Relaxed structures from a DFT study of S substituting for Cu at the coincidence interface of Al-terminated θ-CuAl2(001) with Ti(0001)

They can include metastable forms and reference structures, such as a clean host or a free molecule. Learned potentials proposed many of the starting structures, and made any amorphous part.

A periodic cell (Al60Cu29STi60), relaxed in r2SCAN with the first 33 atoms held:
150
Lattice="6.0007 6.0007 0 -12.0015 6.0007 0 -1.7239 -0.3663 21.6312" pbc="T T T"
Cu -4.832 5.656 0.276
Al -7.832 8.625 0.277
Al -4.163 10.399 0.41
Al -1.536 2.36 0.466
Ti 0.922 6.165 18.392
Ti -7.492 8.605 18.368
Ti -3.84 4.972 18.502
Ti -0.301 1.353 18.566
Ti -6.139 2.636 18.611
Ti 3.599 5.186 18.623
Ti -8.747 3.722 18.656
Ti -0.957 4.064 18.813
Ti -9.323 6.45 18.86
Ti -4.796 7.582 18.874
Ti 1.766 3.114 19.14
Ti -6.548 5.341 19.232
Ti -2.065 6.854 19.246
Ti -3.009 1.9 19.301
Ti -5.499 10.45 19.293
Cu -2.578 4.207 20.701
Cu 0.561 7.338 20.675
Cu -8.02 9.751 20.707
Al -4.906 3.702 20.839
Cu -11.01 6.674 20.825
Al 1.985 5.353 20.946
Al -6.831 7.6 20.859
Al -1.377 0.163 21.082
Al -0.518 2.738 21.098
Al -9.131 5.097 21.092
Al -7.426 2.849 21.201
Al -4.099 6.186 21.247
Cu -3.94 8.69 21.194
Al -0.828 5.589 21.53
Cu -3.817 7.802 1.291
Cu -6.876 10.858 1.298
Cu -1.006 4.829 1.385
Cu -10.015 7.787 1.384
Cu 2.047 7.757 1.382
Cu -6.729 4.509 1.481
Al -7.896 6.679 2.355
Al -5.975 8.687 2.419
Al 0.052 2.788 2.629
Al -2.99 3.802 2.585
Al 3.025 3.846 2.555
Al -10.823 5.71 2.644
Al 1.077 5.749 2.64
Al -1.947 6.798 2.578
Al 4.122 6.769 2.629
Al -2.846 9.743 2.598
Al -4.905 5.767 2.718
Al 0.044 8.606 2.718
Cu -3.974 7.812 3.731
Cu -6.885 10.731 3.713
Cu -3.885 1.767 3.788
Cu -6.942 4.787 3.836
Cu -0.953 4.787 3.774
Cu -9.9 7.773 3.755
Al 0.03 0.811 4.934
Al -3.037 5.745 4.916
Al 3.056 5.686 4.935
Al -4.891 9.817 4.926
Al -1.847 2.736 4.97
Al -4.882 3.815 4.992
Al 1.124 3.871 4.955
Al -8.978 5.757 4.962
Al -6.029 6.857 4.999
Al 0.041 6.854 4.972
Al -1.898 8.707 4.962
Al -7.891 8.754 4.953
Cu -0.957 4.843 6.149
Cu -9.964 7.832 6.15
Cu -3.988 7.791 6.144
Cu -3.885 1.77 6.172
Cu -6.944 4.755 6.216
Cu -6.867 10.752 6.168
Al -1.806 0.729 7.201
Al -1.941 6.928 7.161
Al -3.089 9.891 7.158
Al -0.015 2.833 7.296
Al -3.03 3.92 7.267
Al 1.236 5.667 7.257
Al -10.969 5.829 7.346
Al -7.945 6.841 7.31
Al -5.882 2.722 7.372
Al 3.19 3.764 7.369
Al -4.979 5.785 7.371
Al -5.997 8.785 7.413
Cu -0.987 5.1 8.547
Cu -3.627 1.733 8.554
Cu -4.021 7.821 8.624
Cu -10.081 7.86 8.597
Cu -7.02 4.63 8.659
Al -0.707 1.316 9.588
Al -1.391 7.89 9.619
Al 3.215 5.274 9.675
Al -2.237 3.427 9.821
Al -3.434 5.751 9.751
Al -8.644 6.168 9.837
Al 0.766 6.398 9.813
Al -5.999 6.741 9.812
Al -7.997 8.72 9.759
Al -3.284 9.723 9.796
Al -5.01 3.31 9.949
Al 0.63 3.694 9.857
S -11.17 5.329 10.254
Ti -3.213 1.383 11.33
Ti -7.086 4.35 11.448
Ti -1.309 5.525 11.392
Ti -10.366 7.704 11.435
Ti -5.67 9.137 11.401
Ti -3.063 7.976 11.71
Ti -12.815 5.877 11.85
Ti 1.457 5.039 12.025
Ti -7.539 7.201 12.021
Ti -0.904 2.655 12.143
Ti -3.518 4.014 12.104
Ti 0.027 7.647 12.133
Ti -9.676 4.921 12.209
Ti -8.309 9.642 12.342
Ti -4.965 6.13 12.36
Ti -5.63 3.41 14.04
Ti -2.091 6.967 14.022
Ti -3.173 2.223 14.063
Ti 1.493 3.362 14.079
Ti -0.976 4.535 14.063
Ti 3.746 5.705 14.081
Ti -9.4 6.913 14.055
Ti -4.592 8.145 14.055
Ti -5.76 10.577 14.075
Ti -6.913 5.717 14.188
Ti -8.371 3.561 14.272
Ti -0.053 1.217 14.494
Ti 1.104 6.106 14.467
Ti -7.196 8.348 14.58
Ti -3.612 4.9 14.691
Ti -0.309 7.563 16.074
Ti -9.856 5.069 16.19
Ti -8.684 9.926 16.166
Ti -1.472 2.751 16.343
Ti -5.105 6.369 16.343
Ti -3.034 0.61 16.524
Ti -6.671 4.167 16.579
Ti 0.719 4.22 16.623
Ti -1.754 5.42 16.648
Ti -10.224 7.719 16.619
Ti -5.403 9.01 16.628
Ti -4.163 3.013 16.681
Ti -12.513 5.418 16.682
Ti -7.733 6.583 16.671
Ti -2.927 7.882 16.695

A periodic cell (Al60Cu29STi60), relaxed in r2SCAN with the first 33 atoms held:
150
Lattice="6.0007 6.0007 0 -12.0015 6.0007 0 -1.7239 -0.3663 21.6312" pbc="T T T"
Cu -4.832 5.656 0.276
Al -7.832 8.625 0.277
Al -4.163 10.399 0.41
Al -1.536 2.36 0.466
Ti 0.922 6.165 18.392
Ti -7.492 8.605 18.368
Ti -3.84 4.972 18.502
Ti -0.301 1.353 18.566
Ti -6.139 2.636 18.611
Ti 3.599 5.186 18.623
Ti -8.747 3.722 18.656
Ti -0.957 4.064 18.813
Ti -9.323 6.45 18.86
Ti -4.796 7.582 18.874
Ti 1.766 3.114 19.14
Ti -6.548 5.341 19.232
Ti -2.065 6.854 19.246
Ti -3.009 1.9 19.301
Ti -5.499 10.45 19.293
Cu -2.578 4.207 20.701
Cu 0.561 7.338 20.675
Cu -8.02 9.751 20.707
Al -4.906 3.702 20.839
Cu -11.01 6.674 20.825
Al 1.985 5.353 20.946
Al -6.831 7.6 20.859
Al -1.377 0.163 21.082
Al -0.518 2.738 21.098
Al -9.131 5.097 21.092
Al -7.426 2.849 21.201
Al -4.099 6.186 21.247
Cu -3.94 8.69 21.194
Al -0.828 5.589 21.53
Cu -3.806 7.835 1.283
Cu -6.862 10.895 1.285
Cu -0.982 4.838 1.389
Cu -10 7.816 1.413
Cu 2.023 7.82 1.384
Cu -6.698 4.544 1.485
Al -7.878 6.705 2.36
Al -5.964 8.732 2.413
Al -2.986 3.846 2.585
Al 3.023 3.868 2.56
Al -10.798 5.745 2.643
Al 1.079 5.784 2.642
Al -1.936 6.822 2.557
Al 4.1 6.801 2.621
Al -2.803 9.797 2.585
Al 0.052 2.797 2.664
Al -4.88 5.831 2.716
Al 0.036 8.653 2.747
Cu -3.94 7.893 3.716
Cu -6.887 10.78 3.684
Cu -3.892 1.82 3.8
Cu -0.943 4.822 3.782
Cu -9.892 7.801 3.819
Cu -6.899 4.854 3.854
Al 0.051 0.868 4.94
Al 2.99 5.71 4.9
Al -3.012 5.806 4.908
Al -4.857 9.938 4.884
Al -1.848 2.786 4.966
Al -4.881 3.889 5.034
Al 1.111 3.853 5.015
Al -8.872 5.868 5.027
Al -6.008 6.936 4.968
Al 0.034 6.88 4.966
Al -7.89 8.787 4.951
Al -1.832 8.808 4.958
Cu -3.945 7.901 6.098
Cu -6.929 10.824 6.082
Cu -3.942 1.832 6.187
Cu -0.951 4.865 6.178
Cu -6.895 4.862 6.32
Cu -9.9 7.801 6.298
Al -3.112 10.06 7.037
Al -1.823 0.879 7.057
Al -1.85 7.062 7.093
Al 3.094 3.766 7.324
Al -3.027 3.951 7.26
Al 1.175 5.714 7.274
Al -4.904 5.956 7.272
Al -6.007 8.823 7.267
Al 0.079 2.857 7.373
Al -11.025 5.934 7.425
Al -5.847 2.883 7.501
Al -7.959 6.761 7.747
Cu -3.753 8.174 8.526
Cu -6.982 10.922 8.544
Cu -3.64 1.694 8.587
Cu -1.156 5.185 8.572
Cu -6.45 4.954 9.075
Al -0.983 1.275 9.533
Al -3.563 5.772 9.603
Al -1.458 7.811 9.638
Al -8.692 4.224 9.655
Al 2.904 5.142 9.732
Al -5.777 7.221 9.66
Al -7.859 8.845 9.755
Al -5.254 9.792 9.847
Al -2.395 3.424 9.867
Al 0.345 3.691 9.884
Al 0.659 6.378 9.856
Al -5.06 3.148 10.137
S -10.285 6.14 10.186
Ti -7.988 6.527 11.188
Ti -3.254 1.251 11.424
Ti -1.53 5.572 11.369
Ti -3.458 8.047 11.361
Ti -6.72 11.562 11.554
Ti -10.587 7.883 11.742
Ti -7.204 3.88 11.776
Ti 1.281 4.931 12.03
Ti -5.179 5.97 11.985
Ti -6.196 8.529 12.042
Ti -1.078 2.531 12.1
Ti -3.552 3.951 12.204
Ti -9.867 4.686 12.167
Ti 0.096 7.476 12.27
Ti -8.503 9.415 12.393
Ti -6.947 5.762 13.929
Ti -2.104 6.997 13.904
Ti -0.998 4.535 13.996
Ti 3.742 5.663 13.961
Ti -9.401 6.82 13.993
Ti -3.199 2.226 14.149
Ti -5.659 3.414 14.099
Ti -4.576 8.002 14.123
Ti -5.802 10.476 14.08
Ti 1.449 3.271 14.161
Ti -0.076 1.113 14.375
Ti -8.409 3.563 14.362
Ti 1.154 6.027 14.513
Ti -7.221 8.32 14.645
Ti -3.634 4.93 14.708
Ti -0.325 7.551 16.069
Ti -9.904 5.051 16.213
Ti -8.703 9.923 16.161
Ti -1.441 2.731 16.301
Ti -5.16 6.318 16.409
Ti -3.018 0.597 16.508
Ti -6.689 4.152 16.563
Ti -1.756 5.393 16.623
Ti -7.767 6.549 16.617
Ti -10.239 7.686 16.603
Ti -4.154 3.001 16.714
Ti 0.717 4.196 16.656
Ti -12.527 5.402 16.664
Ti -2.945 7.838 16.678
Ti -5.405 8.986 16.656

A periodic cell (Al60Cu30Ti60), relaxed in r2SCAN with the first 33 atoms held:
150
Lattice="6.0007 6.0007 0 -12.0015 6.0007 0 -1.7239 -0.3663 21.6312" pbc="T T T"
Cu -4.832 5.656 0.276
Al -7.832 8.625 0.277
Al -4.163 10.399 0.41
Al -1.536 2.36 0.466
Ti 0.922 6.165 18.392
Ti -7.492 8.605 18.368
Ti -3.84 4.972 18.502
Ti -0.301 1.353 18.566
Ti -6.139 2.636 18.611
Ti 3.599 5.186 18.623
Ti -8.747 3.722 18.656
Ti -0.957 4.064 18.813
Ti -9.323 6.45 18.86
Ti -4.796 7.582 18.874
Ti 1.766 3.114 19.14
Ti -6.548 5.341 19.232
Ti -2.065 6.854 19.246
Ti -3.009 1.9 19.301
Ti -5.499 10.45 19.293
Cu -2.578 4.207 20.701
Cu 0.561 7.338 20.675
Cu -8.02 9.751 20.707
Al -4.906 3.702 20.839
Cu -11.01 6.674 20.825
Al 1.985 5.353 20.946
Al -6.831 7.6 20.859
Al -1.377 0.163 21.082
Al -0.518 2.738 21.098
Al -9.131 5.097 21.092
Al -7.426 2.849 21.201
Al -4.099 6.186 21.247
Cu -3.94 8.69 21.194
Al -0.828 5.589 21.53
Cu -3.818 7.85 1.291
Cu -6.858 10.907 1.288
Cu -1.008 4.874 1.38
Cu -10.002 7.833 1.404
Cu 2.008 7.857 1.38
Cu -6.709 4.562 1.503
Al -7.897 6.713 2.362
Al -5.983 8.746 2.432
Al 3.039 3.903 2.544
Al -1.915 0.813 2.611
Al 0.049 2.827 2.64
Al -2.998 3.878 2.589
Al -10.793 5.766 2.64
Al 1.085 5.809 2.639
Al -1.941 6.859 2.565
Al -2.812 9.813 2.6
Al -4.907 5.852 2.729
Al 0.031 8.682 2.775
Cu -3.955 7.912 3.726
Cu -6.872 10.811 3.696
Cu -3.888 1.844 3.796
Cu -0.942 4.849 3.765
Cu -9.88 7.836 3.787
Cu -6.926 4.88 3.897
Al 0.041 0.918 4.907
Al -3.017 5.816 4.9
Al 3.027 5.754 4.921
Al -7.873 8.829 4.932
Al -4.843 9.97 4.902
Al -1.851 2.817 4.958
Al 1.122 3.913 4.971
Al 0.051 6.901 4.967
Al -6.014 6.953 4.986
Al -1.828 8.815 4.971
Al -4.896 3.909 5.051
Al -8.884 5.918 5.099
Cu -3.952 7.898 6.103
Cu -6.904 10.848 6.109
Cu -3.923 1.859 6.185
Cu -0.945 4.905 6.159
Cu -9.901 7.902 6.221
Cu -6.929 4.91 6.388
Al -1.812 0.899 7.123
Al -1.861 7.054 7.102
Al -3.097 9.998 7.082
Al 0.066 2.901 7.324
Al -2.999 3.968 7.274
Al 1.222 5.72 7.269
Al -4.88 5.922 7.292
Al -11.022 6.027 7.29
Al -6.031 8.788 7.285
Al 3.153 3.756 7.358
Al -5.856 2.881 7.5
Al -8.428 6.692 8.116
Cu -3.792 8.088 8.537
Cu -3.665 1.741 8.57
Cu -1.083 5.195 8.565
Cu -6.827 10.925 8.585
Cu -6.538 4.89 9.028
Al -0.654 1.276 9.557
Al 2.997 5.232 9.644
Al -3.512 5.725 9.613
Al -1.448 7.819 9.636
Al -8.779 4.165 9.704
Cu -10.488 5.967 9.715
Al -5.816 7.137 9.669
Al -2.272 3.375 9.831
Al 0.473 3.73 9.831
Al -7.896 8.857 9.834
Al 0.718 6.41 9.861
Al -5.262 9.663 9.976
Al -5.015 3.188 10.146
Ti -8.045 6.441 11.142
Ti -3.155 1.252 11.389
Ti -1.428 5.561 11.352
Ti -3.464 7.943 11.402
Ti -10.467 7.829 11.58
Ti -6.75 11.49 11.554
Ti -7.235 3.8 11.774
Ti 1.402 4.912 11.995
Ti -5.181 5.855 11.973
Ti -0.944 2.531 12.085
Ti -6.224 8.376 12.103
Ti -3.43 3.94 12.196
Ti -9.869 4.657 12.171
Ti 0.176 7.489 12.274
Ti -8.46 9.354 12.472
Ti -6.963 5.753 13.918
Ti -9.421 6.803 13.944
Ti -2.073 6.981 13.904
Ti -1.004 4.518 13.995
Ti 3.737 5.632 13.97
Ti -3.16 2.216 14.121
Ti 1.431 3.248 14.123
Ti -5.639 3.417 14.096
Ti -4.573 7.955 14.134
Ti -5.816 10.428 14.067
Ti -0.08 1.075 14.386
Ti -8.414 3.542 14.362
Ti 1.153 6.019 14.497
Ti -3.64 4.933 14.702
Ti -7.227 8.291 14.718
Ti -0.313 7.542 16.066
Ti -9.911 5.044 16.198
Ti -8.717 9.915 16.166
Ti -1.438 2.717 16.307
Ti -5.163 6.306 16.419
Ti -3.02 0.59 16.5
Ti -6.684 4.137 16.555
Ti 0.712 4.189 16.645
Ti -1.755 5.387 16.619
Ti -7.772 6.521 16.637
Ti -10.242 7.676 16.586
Ti -4.147 2.999 16.703
Ti -12.533 5.385 16.664
Ti -2.939 7.832 16.679
Ti -5.396 8.978 16.667

A periodic cell (Al60Cu29STi60), relaxed in r2SCAN with the first 33 atoms held:
150
Lattice="6.0007 6.0007 0 -12.0015 6.0007 0 -1.7239 -0.3663 21.6312" pbc="T T T"
Cu -4.832 5.656 0.276
Al -7.832 8.625 0.277
Al -4.163 10.399 0.41
Al -1.536 2.36 0.466
Ti 0.922 6.165 18.392
Ti -7.492 8.605 18.368
Ti -3.84 4.972 18.502
Ti -0.301 1.353 18.566
Ti -6.139 2.636 18.611
Ti 3.599 5.186 18.623
Ti -8.747 3.722 18.656
Ti -0.957 4.064 18.813
Ti -9.323 6.45 18.86
Ti -4.796 7.582 18.874
Ti 1.766 3.114 19.14
Ti -6.548 5.341 19.232
Ti -2.065 6.854 19.246
Ti -3.009 1.9 19.301
Ti -5.499 10.45 19.293
Cu -2.578 4.207 20.701
Cu 0.561 7.338 20.675
Cu -8.02 9.751 20.707
Al -4.906 3.702 20.839
Cu -11.01 6.674 20.825
Al 1.985 5.353 20.946
Al -6.831 7.6 20.859
Al -1.377 0.163 21.082
Al -0.518 2.738 21.098
Al -9.131 5.097 21.092
Al -7.426 2.849 21.201
Al -4.099 6.186 21.247
Cu -3.94 8.69 21.194
Al -0.828 5.589 21.53
Cu -3.818 7.792 1.302
Cu -6.88 10.852 1.29
Cu -1.005 4.821 1.387
Cu 2.063 7.718 1.383
Cu -10.022 7.766 1.385
Cu -6.724 4.508 1.477
Al -7.892 6.676 2.365
Al -5.974 8.675 2.421
Al 0.055 2.775 2.629
Al -2.988 3.781 2.579
Al 3.013 3.803 2.563
Al 1.072 5.722 2.646
Al -1.944 6.791 2.593
Al 4.132 6.765 2.628
Al -2.833 9.729 2.588
Al -10.83 5.686 2.651
Al -4.883 5.763 2.719
Al 0.047 8.593 2.703
Cu -6.908 10.701 3.693
Cu -3.894 1.745 3.785
Cu -6.921 4.769 3.822
Cu -0.958 4.773 3.777
Cu -9.901 7.728 3.768
Cu -3.965 7.816 3.758
Al 0.011 0.779 4.914
Al 3.014 5.647 4.909
Al -3.026 5.761 4.941
Al -7.895 8.692 4.949
Al -4.903 9.8 4.935
Al -1.852 2.719 4.95
Al -4.848 3.809 4.973
Al 1.103 3.811 4.968
Al -8.957 5.7 4.964
Al -5.99 6.841 5.007
Al 0.026 6.836 4.984
Al -1.896 8.713 4.987
Cu -6.938 10.714 6.109
Cu -3.885 1.742 6.162
Cu -6.881 4.736 6.195
Cu -0.961 4.809 6.158
Cu -9.972 7.74 6.167
Cu -3.973 7.835 6.216
Al -1.827 0.732 7.144
Al -10.863 5.619 7.176
Al -1.957 6.922 7.202
Al -0.017 2.775 7.299
Al 3.066 3.702 7.345
Al -3.052 3.921 7.255
Al 1.195 5.652 7.267
Al -7.892 6.767 7.305
Al -5.863 2.694 7.352
Al -4.955 5.874 7.392
Al -5.962 8.707 7.408
Al -2.894 9.756 7.367
Cu -1.027 5.079 8.541
Cu -3.638 1.721 8.561
Cu -6.858 4.595 8.637
Cu -10.093 7.667 8.621
Cu -6.908 10.684 8.609
Al -0.851 1.31 9.564
Al -1.407 7.99 9.62
Al 3.036 5.25 9.739
Al -3.449 5.904 9.681
Al -7.955 8.646 9.741
Al -2.315 3.462 9.825
Al 0.596 3.68 9.819
Al -8.571 6.013 9.807
Al 0.695 6.428 9.81
Al -5.992 6.671 9.8
Al -11.047 5.424 9.853
Al -5.03 3.322 9.967
S -3.48 9.53 10.235
Ti -1.377 5.55 11.349
Ti -3.28 1.403 11.372
Ti -10.363 7.679 11.385
Ti -7.098 4.318 11.475
Ti -5.683 9.059 11.461
Ti -12.82 5.83 11.771
Ti -2.918 7.958 11.846
Ti 1.382 5.004 12.012
Ti -7.564 7.141 12.002
Ti -0.933 2.644 12.12
Ti -3.541 4.017 12.113
Ti -0.026 7.635 12.137
Ti -9.681 5.008 12.212
Ti -4.931 6.161 12.303
Ti -8.343 9.613 12.34
Ti -5.636 3.401 14.04
Ti -0.967 4.527 14.034
Ti -5.745 10.581 14.034
Ti -3.175 2.238 14.089
Ti 1.488 3.355 14.082
Ti 3.766 5.715 14.054
Ti -9.37 6.93 14.088
Ti -2.072 6.957 14.104
Ti -4.578 8.127 14.079
Ti -6.871 5.728 14.183
Ti -8.37 3.582 14.267
Ti -0.04 1.209 14.451
Ti 1.128 6.088 14.463
Ti -7.175 8.363 14.548
Ti -3.614 4.904 14.703
Ti -0.285 7.56 16.088
Ti -8.68 9.928 16.142
Ti -9.859 5.07 16.19
Ti -1.454 2.744 16.331
Ti -5.096 6.368 16.368
Ti -3.025 0.607 16.518
Ti -6.669 4.168 16.575
Ti 0.725 4.22 16.622
Ti -1.747 5.416 16.65
Ti -10.226 7.72 16.625
Ti -5.405 9.011 16.626
Ti -4.15 3.013 16.691
Ti -12.514 5.423 16.662
Ti -7.732 6.59 16.662
Ti -2.918 7.887 16.709

A periodic cell (Al60Cu29STi60), relaxed in r2SCAN with the first 33 atoms held:
150
Lattice="6.0007 6.0007 0 -12.0015 6.0007 0 -1.7239 -0.3663 21.6312" pbc="T T T"
Cu -4.832 5.656 0.276
Al -7.832 8.625 0.277
Al -4.163 10.399 0.41
Al -1.536 2.36 0.466
Ti 0.922 6.165 18.392
Ti -7.492 8.605 18.368
Ti -3.84 4.972 18.502
Ti -0.301 1.353 18.566
Ti -6.139 2.636 18.611
Ti 3.599 5.186 18.623
Ti -8.747 3.722 18.656
Ti -0.957 4.064 18.813
Ti -9.323 6.45 18.86
Ti -4.796 7.582 18.874
Ti 1.766 3.114 19.14
Ti -6.548 5.341 19.232
Ti -2.065 6.854 19.246
Ti -3.009 1.9 19.301
Ti -5.499 10.45 19.293
Cu -2.578 4.207 20.701
Cu 0.561 7.338 20.675
Cu -8.02 9.751 20.707
Al -4.906 3.702 20.839
Cu -11.01 6.674 20.825
Al 1.985 5.353 20.946
Al -6.831 7.6 20.859
Al -1.377 0.163 21.082
Al -0.518 2.738 21.098
Al -9.131 5.097 21.092
Al -7.426 2.849 21.201
Al -4.099 6.186 21.247
Cu -3.94 8.69 21.194
Al -0.828 5.589 21.53
Cu -3.8 7.814 1.29
Cu -6.838 10.87 1.29
Cu -0.935 4.805 1.397
Cu -9.989 7.813 1.393
Cu 2.032 7.796 1.379
Cu -6.702 4.528 1.499
Al -7.866 6.691 2.364
Al -5.947 8.697 2.422
Al -2.957 3.812 2.583
Al 3.072 3.86 2.562
Al -10.76 5.732 2.649
Al 1.118 5.755 2.641
Al -1.925 6.782 2.559
Al 4.113 6.764 2.598
Al -2.798 9.753 2.588
Al 0.07 2.763 2.652
Al -4.876 5.782 2.722
Al 0.041 8.618 2.756
Cu -3.923 7.832 3.73
Cu -6.823 10.758 3.693
Cu -3.869 1.78 3.786
Cu -0.905 4.788 3.788
Cu -9.839 7.797 3.776
Cu -6.903 4.8 3.884
Al 0.101 0.869 4.901
Al -1.83 2.736 4.942
Al -3.001 5.718 4.901
Al 3.08 5.7 4.907
Al -7.815 8.754 4.917
Al -4.777 9.867 4.911
Al -4.867 3.821 5.04
Al 1.175 3.847 4.99
Al -8.865 5.824 5.031
Al -5.974 6.857 5.013
Al 0.07 6.857 4.986
Al -1.845 8.76 5.003
Cu -3.907 7.792 6.117
Cu -6.816 10.789 6.091
Cu -3.872 1.769 6.187
Cu -0.904 4.783 6.165
Cu -9.859 7.84 6.225
Cu -6.919 4.808 6.341
Al -1.692 0.855 7.066
Al -10.713 5.717 7.106
Al -1.837 6.914 7.083
Al 3.25 3.799 7.276
Al -3.014 3.882 7.269
Al 1.242 5.668 7.252
Al -5.902 8.741 7.276
Al -5.854 2.799 7.425
Al 0.132 2.833 7.396
Al -4.951 5.816 7.358
Al -2.852 9.761 7.431
Al -7.883 6.807 7.614
Cu -3.543 1.552 8.58
Cu -1.045 5.068 8.559
Cu -3.79 7.759 8.556
Cu -6.64 10.931 8.553
Cu -9.783 8.084 8.836
Al -0.938 1.219 9.606
Al -1.399 7.757 9.563
Al 3.02 5.087 9.674
Al -3.541 5.605 9.707
Al -10.527 6.001 9.746
Al -7.581 8.842 9.712
Al -2.321 3.351 9.847
Al 0.714 6.277 9.848
Al -5.828 6.833 9.846
Al -4.989 9.468 9.811
Al -4.996 3.034 9.958
Al 0.441 3.583 9.967
S -8.54 4.42 10.179
Ti -8.133 6.666 11.334
Ti -3.216 1.162 11.416
Ti -1.488 5.512 11.385
Ti -6.697 11.302 11.384
Ti -3.235 8.03 11.465
Ti -6.849 4.124 11.757
Ti -10.726 7.646 11.8
Ti -6.125 8.53 12.043
Ti -3.641 3.908 12.1
Ti -9.979 4.703 12.147
Ti 1.266 4.926 12.082
Ti -1.143 2.607 12.183
Ti 0.058 7.53 12.181
Ti -8.56 9.354 12.279
Ti -4.853 6.096 12.387
Ti 3.712 5.622 13.921
Ti -2.082 7.024 13.918
Ti -0.971 4.556 14.049
Ti -6.898 5.822 14.04
Ti -9.413 6.803 14.018
Ti -3.226 2.178 14.135
Ti -5.638 3.437 14.096
Ti -5.828 10.505 14.081
Ti 1.433 3.253 14.154
Ti -4.511 8.128 14.168
Ti -8.346 3.643 14.275
Ti -0.111 1.118 14.392
Ti 1.143 6.035 14.516
Ti -7.226 8.34 14.603
Ti -3.548 4.881 14.694
Ti -0.304 7.561 16.067
Ti -9.888 5.035 16.219
Ti -8.707 9.914 16.157
Ti -1.456 2.747 16.296
Ti -5.123 6.341 16.335
Ti -3.017 0.59 16.498
Ti -6.681 4.171 16.585
Ti -1.742 5.418 16.645
Ti -7.75 6.571 16.625
Ti -10.247 7.683 16.606
Ti -4.149 2.999 16.719
Ti 0.719 4.198 16.659
Ti -12.528 5.406 16.662
Ti -2.928 7.878 16.688
Ti -5.412 8.992 16.67

A periodic cell (Al60Cu29STi60), relaxed in r2SCAN with the first 33 atoms held:
150
Lattice="6.0007 6.0007 0 -12.0015 6.0007 0 -1.7239 -0.3663 21.6312" pbc="T T T"
Cu -4.832 5.656 0.276
Al -7.832 8.625 0.277
Al -4.163 10.399 0.41
Al -1.536 2.36 0.466
Ti 0.922 6.165 18.392
Ti -7.492 8.605 18.368
Ti -3.84 4.972 18.502
Ti -0.301 1.353 18.566
Ti -6.139 2.636 18.611
Ti 3.599 5.186 18.623
Ti -8.747 3.722 18.656
Ti -0.957 4.064 18.813
Ti -9.323 6.45 18.86
Ti -4.796 7.582 18.874
Ti 1.766 3.114 19.14
Ti -6.548 5.341 19.232
Ti -2.065 6.854 19.246
Ti -3.009 1.9 19.301
Ti -5.499 10.45 19.293
Cu -2.578 4.207 20.701
Cu 0.561 7.338 20.675
Cu -8.02 9.751 20.707
Al -4.906 3.702 20.839
Cu -11.01 6.674 20.825
Al 1.985 5.353 20.946
Al -6.831 7.6 20.859
Al -1.377 0.163 21.082
Al -0.518 2.738 21.098
Al -9.131 5.097 21.092
Al -7.426 2.849 21.201
Al -4.099 6.186 21.247
Cu -3.94 8.69 21.194
Al -0.828 5.589 21.53
Cu -3.804 7.773 1.323
Cu -6.852 10.821 1.309
Cu -0.984 4.797 1.377
Cu -9.983 7.743 1.387
Cu 2.098 7.681 1.38
Cu -6.721 4.493 1.48
Al -7.85 6.647 2.388
Al -5.946 8.642 2.464
Al 0.092 2.733 2.609
Al -2.972 3.759 2.585
Al 3.061 3.79 2.587
Al 1.1 5.691 2.628
Al 4.166 6.732 2.629
Al -1.918 6.757 2.606
Al -2.809 9.698 2.607
Al -10.795 5.658 2.671
Al -4.858 5.731 2.723
Al 0.081 8.575 2.693
Cu -0.923 4.722 3.744
Cu -6.85 10.685 3.729
Cu -9.855 7.693 3.763
Cu 2.129 7.699 3.767
Cu -3.915 7.771 3.791
Cu -6.888 4.728 3.851
Al -1.821 2.663 4.933
Al 1.161 3.777 4.92
Al 3.077 5.613 4.924
Al -7.829 8.67 4.938
Al 0.065 0.751 4.958
Al -4.833 3.756 4.964
Al -8.905 5.676 5.004
Al -2.958 5.687 4.978
Al -5.943 6.799 5.01
Al 0.032 6.765 4.987
Al -1.85 8.689 5.022
Al -4.845 9.774 4.984
Cu -3.875 1.67 6.125
Cu -0.905 4.713 6.131
Cu -9.881 7.714 6.153
Cu -3.902 7.781 6.227
Cu -6.859 10.692 6.166
Cu -6.851 4.71 6.251
Al -1.83 0.699 7.208
Al 0.053 2.705 7.2
Al -3.036 3.777 7.196
Al -1.855 6.834 7.238
Al 3.16 3.695 7.344
Al 1.208 5.559 7.252
Al -5.86 2.609 7.375
Al -10.863 5.704 7.384
Al -4.879 5.802 7.36
Al -7.819 6.784 7.366
Al -5.925 8.734 7.449
Al -2.871 9.797 7.46
Cu -3.724 1.628 8.522
Cu -9.972 7.725 8.579
Cu -6.727 4.671 8.714
Cu -3.899 7.832 8.746
Cu -6.868 10.772 8.715
S -1.609 5.294 9.046
Al -0.414 1.232 9.462
Al -1.542 8.416 9.609
Al 0.788 3.644 9.689
Al 2.988 5.38 9.671
Al -8.755 5.803 9.739
Al -4.699 10.049 9.684
Al -2.274 3.181 9.833
Al 0.516 6.448 9.772
Al -6.086 6.927 9.827
Al -8.079 8.736 9.812
Al -3.884 5.575 9.879
Al -5.01 3.139 9.993
Ti -1.628 5.606 11.43
Ti -10.356 7.614 11.385
Ti -3.332 1.275 11.546
Ti -6.945 4.418 11.548
Ti -12.682 5.693 11.601
Ti -3.3 8.177 11.573
Ti -6.013 9.002 11.821
Ti 1.121 4.981 11.943
Ti -0.849 2.589 12.033
Ti -7.816 7.044 11.961
Ti -3.586 3.941 12.129
Ti -0.078 7.62 12.139
Ti -9.754 4.88 12.156
Ti -8.562 9.694 12.334
Ti -4.904 6.201 12.415
Ti -5.636 3.45 14.046
Ti -0.987 4.558 14.005
Ti 3.778 5.742 13.992
Ti -2.136 7.037 13.954
Ti 1.432 3.334 14.11
Ti -9.475 6.871 14.069
Ti -4.562 8.185 14.148
Ti -5.751 10.618 14.078
Ti -3.165 2.278 14.167
Ti -6.892 5.798 14.187
Ti -8.364 3.651 14.25
Ti -0.11 1.229 14.438
Ti 1.171 6.091 14.39
Ti -7.242 8.407 14.502
Ti -3.582 4.924 14.711
Ti -0.301 7.575 16.029
Ti -8.705 9.954 16.117
Ti -9.863 5.064 16.247
Ti -1.463 2.773 16.355
Ti -5.111 6.372 16.358
Ti -3.035 0.621 16.515
Ti -6.686 4.183 16.585
Ti 0.716 4.247 16.618
Ti -7.744 6.623 16.645
Ti -10.249 7.73 16.619
Ti -5.432 9.016 16.646
Ti -4.168 3.024 16.706
Ti -12.526 5.435 16.662
Ti -1.743 5.445 16.653
Ti -2.926 7.901 16.693
